Relaxed surfaces of AsK2Fr (P-3m1)

Miller indices refer to the conventional cell with roughly a = 5.9 Å, c = 11.0 Å. A slab's termination, or an adsorbate's site, needn't be the most stable one. Unless it was free, the lattice is the bulk crystal's, which may come from another functional.

A (0001) slab (2 As, 2 Fr and 4 K atoms), relaxed in r2SCAN:
8
Lattice="5.8586 0 0 -2.9293 5.0737 0 0 0 25.7981" pbc="T T F"
Fr 0 3.382 8.222
K 0 0 10.412
As 2.929 1.691 10.366
K 0 3.382 12.04
K 2.929 1.691 13.758
K 0 0 15.386
As 0 3.382 15.432
Fr 2.929 1.691 17.576
